Relaxed structures: PbFI on HfSSe

In the stack, the two sheets are strained by up to about 3% to share a cell.

The stack (F20Hf15I20Pb20S15Se15), relaxed in r2SCAN+rVV10:
105
Lattice="13.2492 0 0 -0.2568 13.2467 0 0 0 26.7057" pbc="T T F"
S 7.658 0.28 6.994
S 4.106 1.167 6.988
S 0.559 2.052 6.988
S 10.256 2.939 6.991
S 6.703 3.824 6.986
S 3.155 4.701 6.987
S 12.852 5.586 6.992
S 9.3 6.472 6.991
S 5.754 7.354 6.994
S 2.203 8.239 7
S 11.9 9.124 7
S 8.352 10.003 7.001
S 4.802 10.884 7.002
S 1.25 11.765 6.997
S 10.952 12.642 6.993
Hf -0.001 0.002 8.384
Hf 9.699 0.884 8.379
Hf 6.148 1.769 8.376
Hf 2.598 2.653 8.377
Hf 12.298 3.536 8.38
Hf 8.746 4.419 8.381
Hf 5.195 5.299 8.381
Hf 1.645 6.18 8.383
Hf 11.342 7.064 8.386
Hf 7.793 7.948 8.39
Hf 4.244 8.831 8.393
Hf 0.693 9.715 8.394
Hf 10.392 10.598 8.396
Hf 6.842 11.482 8.395
Hf 3.292 12.367 8.39
Se 2.041 0.604 9.989
Se 11.745 1.485 9.978
Se 8.198 2.363 9.978
Se 4.65 3.242 9.985
Se 1.096 4.124 9.998
Se 10.788 5.009 10.002
Se 7.234 5.891 9.999
Se 3.683 6.77 9.994
Se 0.135 7.653 9.993
Se 9.837 8.537 10
Se 6.289 9.424 10.007
Se 2.739 10.311 10.012
Se 12.438 11.195 10.014
Se 8.886 12.08 10.011
Se 5.334 12.966 10.003
I 11.554 0.818 13.619
I 7.543 2.154 13.619
I 3.542 3.486 13.603
I 12.804 4.811 13.587
I 8.818 6.134 13.587
I 4.821 7.461 13.595
I 0.814 8.789 13.597
I 10.057 10.111 13.591
I 6.057 11.425 13.59
I 2.057 12.74 13.604
Pb 4.936 0.828 15.198
Pb 0.936 2.158 15.198
Pb 10.184 3.485 15.199
Pb 6.182 4.809 15.198
Pb 2.18 6.131 15.196
Pb 11.428 7.456 15.193
Pb 7.427 8.782 15.192
Pb 3.428 10.106 15.193
Pb 12.678 11.427 15.195
Pb 8.678 12.749 15.196
F 0.311 0.171 16.647
F 6.932 0.17 16.64
F 2.932 1.496 16.639
F 9.558 1.497 16.647
F 5.557 2.821 16.646
F 12.183 2.822 16.638
F 1.556 4.145 16.645
F 8.183 4.146 16.638
F 4.183 5.47 16.638
F 10.806 5.468 16.645
F 0.183 6.793 16.639
F 6.807 6.793 16.645
F 2.806 8.118 16.646
F 9.433 8.118 16.639
F 5.432 9.443 16.641
F 12.054 9.444 16.646
F 1.431 10.768 16.642
F 8.054 10.769 16.647
F 4.055 12.093 16.647
F 10.677 12.092 16.642
Pb 11.559 0.831 18.089
Pb 7.559 2.156 18.09
Pb 3.559 3.481 18.091
Pb 12.807 4.806 18.092
Pb 8.806 6.132 18.091
Pb 4.806 7.456 18.09
Pb 0.806 8.78 18.09
Pb 10.055 10.104 18.09
Pb 6.054 11.428 18.09
Pb 2.053 12.753 18.09
I 4.935 0.832 19.695
I 0.935 2.157 19.695
I 10.183 3.481 19.695
I 6.183 4.806 19.695
I 2.183 6.13 19.695
I 11.432 7.455 19.695
I 7.431 8.78 19.695
I 3.431 10.105 19.695
I 12.679 11.43 19.695
I 8.679 12.754 19.695
